Relaxed structures from a DFT study of the asymmetric 35.4° grain boundary (1 -4 1)/(-11 -4 5) (Σ27) in L12 Al3Li

They can include metastable forms and reference structures, such as a clean host or a free molecule. Learned potentials proposed many of the starting structures, and made any amorphous part.

A form of the boundary (285 Al and 95 Li atoms), relaxed in r2SCAN:
380
Lattice="13.2696 0 -0.0017 -6.0317 15.3541 -0.0127 0.0671 -4.6037 30.7689" pbc="T T T"
Al 6.635 0 0
Al 7.839 2.559 0.011
Al 9.047 5.129 0.012
Al -3.016 7.677 0
Li -0.61 1.861 0.475
Al 0.597 4.417 0.454
Li 1.799 6.972 0.457
Al 3.013 9.521 0.489
Li 4.216 12.085 0.498
Al 5.422 14.653 0.492
Al 4.218 1.135 0.896
Al 5.427 3.702 0.922
Al 6.634 6.26 0.937
Al 7.835 8.81 0.946
Al -4.222 11.361 0.926
Al -3.015 13.921 0.912
Li 9.041 0.432 1.45
Al 10.252 2.989 1.433
Li -1.815 5.548 1.43
Al -0.597 8.107 1.435
Li 0.606 10.655 1.428
Al 1.802 13.206 1.45
Al 1.796 2.289 1.846
Al 3.009 4.856 1.848
Al -5.435 15.073 1.85
Al 4.206 7.398 1.887
Al 5.414 9.954 1.908
Al 6.619 12.516 1.893
Al 6.634 1.543 2.321
Li 7.853 4.122 2.327
Li -3.016 9.215 2.332
Al -1.789 11.786 2.306
Li -0.605 14.345 2.333
Al 9.04 6.669 2.368
Al 11.441 0.858 2.847
Al -0.623 3.418 2.845
Al 0.596 5.987 2.827
Al 1.815 8.528 2.853
Al 3.01 11.089 2.864
Al 4.203 13.667 2.861
Li 4.205 2.704 3.21
Li -4.253 12.945 3.218
Al 3.006 0.149 3.268
Al 5.412 5.281 3.28
Li 6.627 7.83 3.303
Al 7.818 10.369 3.298
Al 7.804 -0.556 3.794
Al 9.026 1.997 3.829
Al 10.22 4.541 3.803
Al -1.826 7.102 3.792
Al -0.612 9.669 3.793
Al 0.561 12.185 3.816
Li 0.619 1.27 4.176
Al 1.846 3.866 4.165
Li 3.01 6.435 4.249
Li 5.425 11.557 4.237
Al 4.269 8.96 4.324
Al 6.597 14.098 4.274
Al 6.621 3.132 4.537
Al -3.032 10.811 4.526
Al 5.384 0.586 4.623
Al -1.858 13.346 4.59
Al 7.803 5.653 4.666
Al 9.029 8.255 4.683
Al 11.449 2.393 5.204
Li -0.627 5.019 5.167
Li 1.786 10.028 5.205
Al 2.981 12.702 5.215
Li 10.169 -0.052 5.272
Al 0.589 7.514 5.26
Al 4.204 4.269 5.528
Al 3.094 1.715 5.614
Al 7.827 11.989 5.574
Al -4.225 14.479 5.569
Al 5.471 6.836 5.654
Al 6.769 9.422 5.781
Al 10.104 6.128 6.134
Li -1.881 8.613 6.144
Li 0.396 13.836 6.063
Al 7.599 0.98 6.192
Al 0.655 2.889 6.33
Al -0.935 11.3 6.357
Li 8.887 3.524 6.451
Al 4.274 10.6 6.501
Al -0.424 0.305 6.617
Al 1.786 5.401 6.566
Al 3.078 7.863 6.722
Al 5.289 13.319 6.664
Al -3.605 10.629 7.043
Al 6.125 3.216 7.101
Al -2.213 13.742 7.246
Al 1.539 11.717 7.315
Al 7.316 5.935 7.395
Al 5.035 0.719 7.457
Al -1.834 3.878 7.454
Al 8.743 8.193 7.469
Al 0.424 9.064 7.602
Al -0.646 6.47 7.707
Al 2.765 14.161 7.675
Li 4.471 5.545 7.938
Li 2.157 0.585 8.03
Al 6.409 11.32 7.976
Al -4.759 13.108 7.969
Li 10.633 0.952 8.172
Li 2.724 3.337 8.198
Li 5.916 8.439 8.337
Al 2.864 9.806 8.525
Al -0.008 2.277 8.706
Li 9.836 5.78 8.781
Li 0.055 13.457 8.812
Al -2.321 11.79 9.043
Li 7.546 1.128 9.062
Al 7.431 4.04 9.226
Li -2.235 8.918 9.168
Al 1.518 5.769 9.285
Li 8.517 10.318 9.338
Al -0.112 -0.294 9.419
Al 5.06 2.65 9.412
Al 4.845 13.584 9.448
Al 3.606 7.472 9.635
Al 9.838 3.079 9.817
Al 0.14 10.735 9.791
Al 2.431 12.268 9.792
Al -1.053 4.67 9.864
Al 4.953 0.121 10.247
Al 8.37 7.732 10.186
Li 2.462 -1.329 10.309
Al 6.062 6.274 10.282
Al 7.236 12.458 10.447
Li 4.878 10.938 10.526
Al 3.703 4.74 10.569
Li 0.108 7.972 10.574
Al 1.258 3.396 10.759
Al 9.69 0.429 10.899
Al -1.227 1.876 10.977
Al 2.431 9.601 11.047
Al 7.309 -0.962 11.15
Al -2.409 6.655 11.194
Al -1.151 12.88 11.285
Li 8.512 5.182 11.384
Al -3.559 11.434 11.476
Al 6.116 3.762 11.588
Al 7.269 9.874 11.646
Al 1.197 0.757 11.727
Li 3.634 2.194 11.665
Al 4.895 8.431 11.839
Li 12.057 -0.745 11.928
Al 2.396 6.953 11.974
Al 0.072 5.515 12.136
Al 3.663 13.183 12.057
Al 10.862 4.034 12.255
Al -1.142 10.229 12.28
Li 1.222 11.768 12.257
Al 8.487 2.547 12.358
Al 6.084 1.139 12.543
Li -3.587 8.816 12.496
Al 3.641 -0.351 12.679
Al 7.261 7.277 12.694
Al 1.228 -1.84 12.842
Li 4.844 5.838 12.891
Al 6.055 12.032 13.003
Al 2.452 4.356 13.055
Li 0.02 2.898 13.223
Al 3.664 10.587 13.21
Al 10.845 1.4 13.378
Al -1.176 7.674 13.425
Al 1.201 9.102 13.38
Li 8.486 -0.045 13.505
Al 6.074 -1.473 13.637
Al 9.705 6.178 13.66
Li -2.371 12.404 13.789
Al 7.304 4.706 13.858
Al 4.857 3.218 13.996
Al -4.805 10.926 13.958
Al 2.434 1.748 14.13
Li 6.085 9.442 14.157
Al 0.02 0.281 14.265
Al 3.654 7.984 14.293
Al 10.886 -1.184 14.457
Li 1.23 6.506 14.454
Al -1.189 5.046 14.583
Al 2.446 12.715 14.602
Al 0.018 11.254 14.729
Li 9.679 3.553 14.777
Al 7.294 2.087 14.899
Al -2.369 9.798 14.86
Li 4.863 0.611 15.059
Al 8.492 8.312 15.053
Al 2.43 -0.855 15.213
Al 6.075 6.831 15.214
Al 3.651 5.362 15.382
Li 7.269 13.039 15.368
Al 1.226 3.893 15.551
Al 4.871 11.578 15.551
Al -1.191 2.412 15.712
Li 2.438 10.113 15.706
Al 9.67 0.926 15.905
Al 0.007 8.636 15.866
Al 7.283 -0.531 16.036
Li -2.378 7.17 15.988
Al 4.855 -1.992 16.162
Al 8.49 5.677 16.182
Li 6.071 4.217 16.31
Al -3.585 11.907 16.308
Al 3.647 2.739 16.472
Al 7.281 10.442 16.5
Li 1.216 1.282 16.608
Al 4.867 8.975 16.634
Al 12.106 -0.203 16.807
Al 2.444 7.505 16.769
Al -0.003 6.017 16.907
Li 9.672 -1.681 16.976
Al -2.404 4.546 17.104
Al 1.227 12.196 17.128
Al 8.477 3.049 17.34
Li -1.185 10.769 17.26
Al 6.1 1.621 17.385
Al -3.544 9.323 17.387
Li 7.281 7.825 17.541
Al 3.637 0.136 17.555
Al 4.849 6.367 17.71
Al 1.246 -1.309 17.762
Li 2.457 4.886 17.874
Al 6.073 12.564 17.923
Al 0.04 3.446 18.071
Al 3.66 11.075 18.085
Al 1.217 9.584 18.222
Li 10.888 1.907 18.269
Al -1.186 8.176 18.406
Li 6.079 -1.045 18.508
Al 8.444 0.495 18.485
Al -3.561 6.69 18.51
Al 7.229 5.208 18.629
Al 3.638 -2.46 18.708
Al 4.905 3.77 18.791
Li -4.756 11.469 18.837
Al 2.406 2.292 18.926
Al 6.104 9.966 19.038
Al 0.032 0.849 19.119
Li 3.667 8.529 19.1
Al 1.185 6.962 19.177
Al 10.86 -0.711 19.289
Li -1.211 5.542 19.381
Al 8.452 -2.157 19.48
Al 9.71 4.069 19.571
Al -0.008 11.686 19.615
Al 4.87 1.122 19.718
Al 8.528 8.847 19.788
Al -2.388 10.294 19.866
Al 6.043 7.327 20.006
Li 2.423 -0.214 20.239
Li 7.193 2.752 20.19
Al 3.598 5.983 20.196
Al 0.066 -1.735 20.317
Al 1.239 4.45 20.483
Al 2.348 10.602 20.518
Li 4.839 12.052 20.456
Al -1.068 2.991 20.579
Al 8.354 6.053 20.901
Al -2.537 7.644 20.948
Al 4.87 -1.545 20.973
Al 7.161 -0.012 20.974
Al 3.695 3.251 21.13
Al 2.456 -2.86 21.317
Al 7.413 11.017 21.346
Li -1.216 0.406 21.427
Al 2.241 8.074 21.353
Al 5.783 4.955 21.479
Al -0.13 6.683 21.539
Li 9.536 1.805 21.597
Al 9.622 -1.067 21.722
Li -0.245 9.596 21.703
Li 7.246 -2.734 21.952
Li -2.535 4.943 21.984
Al 7.309 8.446 22.058
Al 4.437 0.918 22.24
Li 1.385 2.285 22.428
Li 4.577 7.387 22.567
Li -3.332 9.771 22.593
Li 5.144 10.138 22.735
Al 12.06 -2.384 22.796
Al 0.892 -0.597 22.789
Li 2.83 5.178 22.827
Al 4.536 -3.437 23.09
Al 7.947 4.253 23.058
Al 6.877 1.66 23.163
Al -1.442 2.53 23.296
Al 9.135 6.845 23.31
Al 2.266 10.005 23.308
Al 5.762 -0.994 23.45
Al -0.015 4.789 23.37
Al 9.514 -3.019 23.519
Al 10.906 0.095 23.722
Al 1.176 7.508 23.664
Al 4.223 2.861 24.042
Al 2.012 -2.596 24.101
Al 7.725 10.418 24.148
Al 5.515 5.322 24.199
Al 3.027 0.124 24.264
Li -1.586 7.199 24.313
Al 8.236 -0.577 24.408
Al 6.646 7.834 24.435
Li 9.182 2.11 24.621
Al -2.803 4.595 24.631
Al -0.298 9.744 24.573
Li 6.905 -3.112 24.702
Al 0.532 1.301 24.984
Al 1.83 3.887 25.111
Al 11.526 -3.756 25.196
Al -0.526 -1.265 25.191
Al 3.097 6.455 25.237
Al 4.207 9.009 25.151
Al 6.712 3.209 25.505
Li -2.868 10.775 25.493
Al 4.32 -1.979 25.55
Li 5.515 0.695 25.56
Li 7.928 5.704 25.598
Al -4.148 8.33 25.561
Al -1.728 2.468 26.082
Al -0.502 5.071 26.099
Al 1.917 10.137 26.142
Al 9.159 -2.623 26.175
Al 10.334 -0.087 26.239
Al 0.68 7.591 26.228
Al 3.032 1.763 26.441
Al 0.704 -3.375 26.491
Li 1.876 -0.833 26.528
Li 4.291 4.288 26.516
Al 5.455 6.858 26.6
Li 6.682 9.453 26.589
Al 6.74 -1.462 26.949
Al -1.725 8.727 26.936
Al 7.913 1.055 26.971
Al 9.127 3.622 26.973
Al -2.919 6.183 26.962
Al -0.503 11.279 26.971
Li 11.554 -2.222 27.547
Al -0.517 0.355 27.467
Li 0.674 2.893 27.462
Al 1.889 5.442 27.485
Al 4.295 10.574 27.496
Li 3.096 8.019 27.555
Al 3.098 -2.944 27.904
Al 4.291 -0.366 27.901
Al 5.486 2.196 27.912
Al 6.705 4.736 27.938
Al 7.924 7.305 27.92
Al -4.14 9.865 27.918
Li 7.907 -3.622 28.431
Li 10.317 1.508 28.432
Al -1.739 4.054 28.397
Li -0.552 6.601 28.438
Al 0.667 9.18 28.443
Al 9.09 -1.063 28.459
Al 0.682 -1.793 28.872
Al 1.887 0.769 28.857
Al 3.095 3.325 28.878
Al 4.292 5.868 28.917
Al 5.505 8.434 28.919
Al 6.704 11.004 28.902
Al 5.499 -2.483 29.315
Li 6.695 0.068 29.337
Al 7.898 2.616 29.33
Li 9.116 5.176 29.335
Al -2.951 7.735 29.332
Li -1.74 10.292 29.315
Al 11.523 -0.638 29.839
Al -0.534 1.913 29.819
Al 0.667 4.463 29.827
Al 1.874 7.021 29.842
Al 10.316 -3.198 29.853
Al 3.083 9.588 29.869
Al 1.879 -3.929 30.272
Li 3.085 -1.362 30.267
Al 4.288 1.203 30.276
Li 5.502 3.751 30.308
Al 6.704 6.307 30.311
Li 7.911 8.863 30.29
Al -1.746 5.594 30.753
Al -0.538 8.164 30.754

A form of the boundary (285 Al and 95 Li atoms), relaxed in r2SCAN:
380
Lattice="13.2696 0 0.0084 -6.0317 15.3541 -0.0071 -0.0319 -4.7706 30.7304" pbc="T T T"
Al 7.843 2.559 0.014
Al 9.05 5.127 0.012
Al -3.016 7.677 0
Li -0.608 1.859 0.479
Al 0.603 4.413 0.463
Li 1.804 6.968 0.46
Al 3.01 9.52 0.486
Li 4.218 12.088 0.493
Al 5.423 14.653 0.487
Al 4.222 1.137 0.902
Al 5.427 3.701 0.928
Al 6.635 6.258 0.941
Al 7.833 8.81 0.934
Al -4.224 11.364 0.915
Al -3.012 13.923 0.915
Li 9.042 0.427 1.447
Al 10.251 2.989 1.436
Li -1.813 5.546 1.435
Al -0.596 8.109 1.432
Li 0.606 10.659 1.419
Al 1.805 13.203 1.439
Al 0.599 -0.278 1.865
Al 1.8 2.289 1.857
Al 3.015 4.847 1.856
Al 4.21 7.393 1.892
Al 5.414 9.951 1.892
Al 6.623 12.517 1.884
Al 6.639 1.534 2.325
Li 7.857 4.128 2.32
Li -3.018 9.219 2.321
Al -1.795 11.781 2.314
Li -0.6 14.338 2.331
Al 9.04 6.672 2.366
Al 11.443 0.859 2.837
Al -0.614 3.421 2.847
Al 0.599 5.989 2.835
Al 1.815 8.528 2.837
Al 3.006 11.085 2.857
Al 4.208 13.664 2.857
Li 4.207 2.699 3.223
Li -4.243 12.957 3.209
Al 3.02 0.166 3.277
Al 5.416 5.273 3.287
Li 6.635 7.828 3.304
Al 7.818 10.364 3.273
Al 7.81 -0.573 3.79
Al 9.034 1.983 3.826
Al 10.214 4.534 3.807
Al -1.833 7.104 3.79
Al -0.609 9.66 3.783
Al 0.563 12.181 3.809
Li 0.626 1.271 4.18
Al 1.852 3.865 4.179
Li 3.007 6.419 4.249
Li 5.415 11.552 4.211
Al 4.261 8.949 4.313
Al 6.608 14.108 4.266
Al 6.64 3.134 4.518
Al -3.024 10.816 4.52
Al 5.398 0.582 4.627
Al -1.85 13.346 4.592
Al 7.805 5.673 4.694
Al 9.043 8.282 4.685
Al 11.429 2.391 5.176
Li -0.625 5.032 5.165
Li 1.798 10.021 5.188
Al 3.002 12.683 5.21
Li 10.198 -0.078 5.265
Al 0.577 7.532 5.25
Al 7.794 12.021 5.508
Al 1.848 -0.842 5.571
Al 4.205 4.25 5.551
Al 3.111 1.727 5.705
Al 5.462 6.818 5.659
Al 6.764 9.412 5.72
Al 10.13 6.121 6.121
Li -1.905 8.633 6.149
Li 0.415 13.791 6.052
Al 7.659 0.921 6.187
Al 0.614 2.891 6.308
Al -0.942 11.285 6.347
Li 8.865 3.514 6.465
Al 4.315 10.598 6.503
Al -0.373 0.279 6.64
Al 1.772 5.43 6.62
Al 3.062 7.881 6.643
Al 5.327 13.288 6.673
Li -3.721 10.682 6.994
Al 6.135 3.085 7.057
Al 1.544 11.673 7.301
Al -2.246 13.643 7.261
Al 5.108 0.575 7.417
Al -1.841 3.852 7.426
Al 8.721 8.175 7.443
Al 7.272 5.955 7.457
Al 0.398 9.056 7.601
Al -0.672 6.451 7.715
Al 2.785 14.111 7.676
Li 4.463 5.484 7.933
Al 6.548 11.231 7.894
Al -4.837 13.209 7.921
Li 2.306 0.621 8.231
Li 10.616 0.9 8.155
Al 2.517 3.406 8.237
Li 5.872 8.431 8.327
Al 2.857 9.762 8.496
Al -0.036 2.225 8.678
Li 9.823 5.717 8.756
Li 0.056 13.407 8.8
Al -2.341 11.661 9.035
Li 7.506 1.085 9.057
Al 7.368 3.98 9.183
Li -2.208 8.781 9.155
Al 4.842 2.584 9.273
Al 8.575 10.193 9.341
Al -0.132 -0.326 9.44
Al 1.375 5.729 9.4
Al 4.846 13.526 9.453
Li 3.531 7.41 9.566
Al 9.773 3.017 9.804
Al 0.121 10.675 9.81
Al 2.413 12.223 9.781
Al -1.125 4.577 9.863
Al 4.901 0.061 10.23
Al 8.363 7.629 10.163
Li 2.43 -1.417 10.314
Al 6.03 6.195 10.269
Al 7.215 12.401 10.426
Li 4.844 10.865 10.488
Al 3.631 4.735 10.563
Li 0.068 7.961 10.674
Al 1.21 3.298 10.766
Al 9.647 0.366 10.882
Al -1.261 1.83 10.955
Al 2.429 9.524 11.022
Al 7.265 -1.016 11.138
Al -2.448 6.577 11.184
Al -1.191 12.797 11.251
Li 8.439 5.089 11.361
Al 6.021 3.638 11.499
Al -3.581 11.374 11.498
Al 7.219 9.79 11.633
Al 1.162 0.683 11.728
Li 3.597 2.132 11.658
Al 4.854 8.342 11.783
Li 12.017 -0.789 11.919
Al 2.37 6.888 11.922
Al 3.633 13.126 12.046
Al 0.026 5.446 12.125
Al 10.813 3.968 12.246
Li 1.199 11.692 12.232
Al 8.427 2.463 12.324
Al -1.17 10.166 12.289
Al 6.031 1.051 12.542
Li -3.612 8.741 12.484
Al 3.603 -0.432 12.673
Al 7.229 7.207 12.678
Al 1.178 -1.91 12.831
Li 4.818 5.766 12.871
Al 2.41 4.305 13.048
Al 6.025 11.965 12.972
Li -0.029 2.83 13.224
Al 3.639 10.52 13.185
Al 10.8 1.332 13.359
Al -1.213 7.601 13.419
Al 1.175 9.027 13.362
Li 8.445 -0.118 13.492
Al 6.035 -1.555 13.627
Al 9.658 6.103 13.637
Al 7.249 4.619 13.819
Li -2.403 12.337 13.795
Al -4.846 10.851 13.932
Al 4.816 3.146 13.977
Al 2.391 1.68 14.116
Li 6.04 9.356 14.136
Al -0.019 0.216 14.253
Al 3.622 7.902 14.269
Al 10.851 -1.254 14.438
Li 1.194 6.445 14.43
Al -1.227 4.978 14.583
Al 2.417 12.637 14.579
Al -0.01 11.173 14.711
Li 9.636 3.477 14.754
Al -2.409 9.722 14.847
Al 7.245 2.009 14.877
Li 4.815 0.538 15.042
Al 8.458 8.23 15.031
Al 2.388 -0.927 15.204
Al 6.037 6.745 15.196
Al 3.613 5.288 15.365
Li -6.038 12.966 15.358
Al 1.188 3.832 15.533
Al 4.838 11.504 15.526
Al -1.232 2.347 15.698
Li 2.411 10.039 15.687
Al 9.634 0.855 15.882
Al -0.02 8.568 15.853
Al 7.236 -0.596 16.019
Li -2.41 7.1 15.975
Al 8.452 5.599 16.147
Al 4.809 -2.06 16.15
Li 6.031 4.132 16.299
Al -3.625 11.831 16.292
Al 3.604 2.675 16.46
Al 7.245 10.361 16.476
Li 1.185 1.221 16.594
Al 4.834 8.897 16.614
Al 12.072 -0.274 16.797
Al 2.41 7.431 16.752
Li 9.628 -1.76 16.935
Al -0.023 5.958 16.911
Al -2.433 4.474 17.092
Al 1.19 12.132 17.103
Li -1.22 10.695 17.238
Al 8.438 2.976 17.311
Al 6.051 1.55 17.368
Al -3.575 9.245 17.371
Al 3.586 0.057 17.544
Li 7.255 7.747 17.505
Al 4.816 6.272 17.682
Al 1.201 -1.388 17.758
Li 2.408 4.811 17.858
Al 6.048 12.487 17.898
Al -0.004 3.37 18.052
Al 3.622 11.009 18.056
Li 10.837 1.836 18.245
Al 1.195 9.526 18.188
Al 8.396 0.411 18.441
Al -1.201 8.114 18.406
Li 6.027 -1.115 18.497
Al -3.587 6.609 18.483
Al 7.199 5.131 18.604
Al 3.593 -2.549 18.684
Al 4.856 3.689 18.807
Li -4.791 11.366 18.811
Al 2.371 2.235 18.946
Al 6.063 9.894 19.001
Al 0.007 0.787 19.096
Li 3.629 8.445 19.071
Al 10.807 -0.797 19.232
Al 1.205 6.939 19.23
Li -1.213 5.488 19.368
Al 8.417 -2.22 19.478
Al 9.673 4 19.545
Al -0.039 11.593 19.592
Al 4.797 1.053 19.708
Al 8.487 8.747 19.774
Al -2.421 10.211 19.847
Al 6.015 7.279 19.963
Li 7.158 2.616 20.056
Li 2.382 -0.288 20.241
Al 3.594 5.842 20.167
Al 0.011 -1.824 20.303
Li 4.795 11.994 20.415
Al 1.196 4.382 20.461
Al 2.324 10.516 20.5
Al -1.137 2.948 20.567
Al 4.812 -1.646 20.948
Al 7.105 -0.098 20.92
Al 8.35 6 20.866
Al -2.548 7.56 20.926
Li 3.695 3.167 21.163
Al 2.38 -2.949 21.277
Al 5.85 4.848 21.33
Al 7.357 10.903 21.289
Al -1.35 0.384 21.388
Al -0.142 6.597 21.546
Al 2.384 7.993 21.457
Li 9.433 1.795 21.574
Al 9.566 -1.085 21.694
Li -0.281 9.492 21.672
Li 7.169 -2.83 21.929
Li -2.597 4.86 21.973
Al 7.262 8.352 22.052
Al 4.368 0.815 22.234
Li 1.354 2.146 22.402
Al 4.708 7.171 22.493
Li 4.919 9.956 22.498
Li -3.391 9.677 22.575
Al 12.062 -2.632 22.808
Al 0.677 -0.654 22.835
Li 2.763 5.093 22.797
Al 7.897 4.125 23.014
Al 4.441 -3.534 23.053
Al 6.827 1.521 23.129
Al -1.495 2.402 23.286
Al -0.047 4.622 23.273
Al 9.067 6.725 23.303
Al 2.118 10.002 23.312
Al 5.682 -1.096 23.429
Al 9.472 -3.066 23.468
Li 10.947 -0.105 23.735
Al 1.091 7.492 23.673
Al 1.899 -2.711 24.056
Al 4.164 2.696 24.086
Al 5.453 5.146 24.11
Al 7.599 10.298 24.089
Al 2.911 -0.021 24.226
Li -1.639 7.063 24.265
Al 8.168 -0.708 24.382
Al 6.612 7.686 24.421
Al -0.433 9.656 24.543
Li 9.131 1.944 24.581
Al -2.904 4.456 24.608
Li 6.811 -3.214 24.677
Al 0.462 1.165 25.009
Al 4.114 8.85 25.024
Al 1.764 3.759 25.07
Al -0.569 -1.444 25.222
Al 3.021 6.327 25.178
Al 5.377 11.419 25.159
Al 4.223 -2.106 25.519
Li 5.427 0.556 25.542
Al 6.648 3.045 25.479
Li -2.973 10.655 25.464
Li 7.851 5.545 25.565
Al -4.204 8.186 25.553
Al -1.817 2.295 26.044
Al -0.579 4.904 26.036
Al 9.075 -2.769 26.138
Al 1.828 9.995 26.102
Al 10.249 -0.239 26.21
Al 0.585 7.443 26.212
Al 2.964 1.628 26.417
Al 0.617 -3.531 26.463
Li 1.81 -0.975 26.519
Li 4.218 4.158 26.48
Li 6.6 9.306 26.549
Al 5.373 6.712 26.551
Al 6.663 -1.604 26.92
Al 7.835 0.917 26.946
Al 9.058 3.473 26.94
Al -2.988 6.043 26.922
Al -1.809 8.594 26.904
Al -0.584 11.15 26.939
Li 0.591 2.749 27.426
Al 1.81 5.304 27.442
Li 11.468 -2.38 27.521
Al -0.592 0.213 27.456
Li 3.019 7.878 27.507
Al 4.205 10.411 27.453
Al 3.018 -3.087 27.872
Al 4.219 -0.508 27.872
Al 5.41 2.049 27.893
Al 6.627 4.588 27.894
Al 7.84 7.156 27.882
Al -4.217 9.718 27.892
Li 7.825 -3.761 28.398
Al 9.021 -1.204 28.416
Li 10.243 1.358 28.408
Al -1.814 3.905 28.363
Li -0.631 6.449 28.41
Al 0.586 9.043 28.405
Al 0.603 -1.94 28.845
Al 1.812 0.626 28.837
Al 3.015 3.184 28.838
Al 4.21 5.73 28.874
Al 5.426 8.288 28.873
Al 6.626 10.855 28.864
Al 5.42 -2.627 29.29
Li 6.62 -0.082 29.311
Al 7.821 2.468 29.298
Li 9.038 5.031 29.294
Al -3.025 7.588 29.294
Li -1.816 10.149 29.282
Al 10.238 -3.346 29.814
Al 11.45 -0.787 29.814
Al -0.607 1.767 29.795
Al 0.591 4.319 29.788
Al 1.798 6.876 29.801
Al 3.004 9.44 29.828
Al 1.803 -4.076 30.243
Li 3.007 -1.511 30.236
Al 4.215 1.057 30.244
Li 7.834 8.718 30.25
Li 5.421 3.609 30.27
Al 6.623 6.164 30.266
Al 6.603 -4.771 30.73
Al -1.825 5.45 30.717
Al -0.618 8.018 30.715
